Relaxed crystal structures

Rh5As2 (P63/mmc), relaxed in r2SCAN+rVV10:
{"group": "P6_3/mmc", "cell": {"a": 4.07, "c": 14.73}, "sites": [["Rh", "2c", "1/3", "2/3", 0.25], ["Rh", "4e", 0, 0, 0.1589], ["Rh", "4f", "1/3", "2/3", 0.5577], ["As", "2a", 0, 0, 0], ["As", "2d", "1/3", "2/3", 0.75]]}

Rh5As2 (Cmcm), relaxed in r2SCAN+rVV10:
{"group": "Cmcm", "cell": {"a": 3.96, "b": 26.514, "c": 4.012}, "sites": [["Rh", "4c", 0, 0.2497, 0.25], ["Rh", "4c", 0, 0.3569, 0.25], ["Rh", "4c", 0, 0.143, 0.25], ["Rh", "4c", 0, 0.463, 0.25], ["Rh", "4c", 0, 0.0343, 0.25], ["As", "4c", 0, 0.8035, 0.25], ["As", "4c", 0, 0.5892, 0.25]]}

Rh5As2 (P63cm), relaxed in r2SCAN+rVV10:
{"group": "P6_3cm", "cell": {"a": 7.171, "c": 13.285}, "sites": [["As", "6c", 0.3244, 0, 0], ["As", "2a", 0, 0, 0.2276], ["As", "4b", "1/3", "2/3", 0.2661], ["Rh", "2a", 0, 0, 0.9352], ["Rh", "4b", "1/3", "2/3", 0.0466], ["Rh", "6c", 0.7431, 0, 0.1036], ["Rh", "6c", 0.6203, 0, 0.9116], ["Rh", "6c", 0.395, 0, 0.1922], ["Rh", "6c", 0.7028, 0, 0.3087]]}

Rh5As2 (R-3), relaxed in r2SCAN+rVV10:
{"group": "R-3", "cell": {"a": 10.656, "c": 9.848}, "sites": [["Rh", "3a", 0, 0, 0], ["As", "18f", 0.4293, 0.1441, 0.0001], ["Rh", "6c", 0, 0, 0.2556], ["Rh", "18f", 0.4221, 0.1369, 0.2487], ["Rh", "18f", 0.4282, 0.1442, 0.7504]]}

Rh5As2 (Cmcm), relaxed in r2SCAN+rVV10:
{"group": "Cmcm", "cell": {"a": 3.986, "b": 132.119, "c": 3.986}, "sites": [["Rh", "4c", 0, 0.25, 0.25], ["Rh", "4c", 0, 0.2716, 0.25], ["Rh", "4c", 0, 0.2284, 0.25], ["Rh", "4c", 0, 0.2931, 0.25], ["Rh", "4c", 0, 0.2069, 0.25], ["Rh", "4c", 0, 0.3147, 0.25], ["Rh", "4c", 0, 0.1853, 0.25], ["Rh", "4c", 0, 0.3363, 0.25], ["Rh", "4c", 0, 0.1637, 0.25], ["Rh", "4c", 0, 0.3578, 0.25], ["Rh", "4c", 0, 0.1422, 0.25], ["Rh", "4c", 0, 0.3794, 0.25], ["Rh", "4c", 0, 0.1206, 0.25], ["Rh", "4c", 0, 0.401, 0.25], ["Rh", "4c", 0, 0.099, 0.25], ["Rh", "4c", 0, 0.4225, 0.25], ["Rh", "4c", 0, 0.0775, 0.25], ["Rh", "4c", 0, 0.444, 0.25], ["Rh", "4c", 0, 0.056, 0.25], ["Rh", "4c", 0, 0.4657, 0.25], ["Rh", "4c", 0, 0.0343, 0.25], ["Rh", "4c", 0, 0.9795, 0.25], ["Rh", "4c", 0, 0.5203, 0.25], ["Rh", "4c", 0, 0.4931, 0.25], ["Rh", "4c", 0, 0.007, 0.25], ["As", "4c", 0, 0.7608, 0.25], ["As", "4c", 0, 0.7177, 0.25], ["As", "4c", 0, 0.8039, 0.25], ["As", "4c", 0, 0.6745, 0.25], ["As", "4c", 0, 0.847, 0.25], ["As", "4c", 0, 0.6314, 0.25], ["As", "4c", 0, 0.8902, 0.25], ["As", "4c", 0, 0.5883, 0.25], ["As", "4c", 0, 0.9333, 0.25], ["As", "4c", 0, 0.5453, 0.25]]}

Rh5As2 (P4/mmm), relaxed in r2SCAN+rVV10:
{"group": "P4/mmm", "cell": {"a": 3.931, "c": 6.576}, "sites": [["As", "1a", 0, 0, 0], ["Rh", "4i", 0, 0.5, 0.2269], ["Rh", "1b", 0, 0, 0.5], ["As", "1d", 0.5, 0.5, 0.5]]}

Rh5As2 (P4/nmm), relaxed in r2SCAN+rVV10:
{"group": "P4/nmm", "origin": 2, "cell": {"a": 3.989, "c": 26.451}, "sites": [["Rh", "2a", 0.75, 0.25, 0], ["Rh", "2c", 0.25, 0.25, 0.4988], ["Rh", "4f", 0.75, 0.25, 0.1077], ["Rh", "4f", 0.75, 0.25, 0.2153], ["Rh", "4f", 0.75, 0.25, 0.3227], ["Rh", "4f", 0.75, 0.25, 0.4308], ["As", "2c", 0.25, 0.25, 0.0538], ["As", "2c", 0.25, 0.25, 0.2688], ["As", "2c", 0.25, 0.25, 0.624], ["As", "2c", 0.25, 0.25, 0.8386]]}
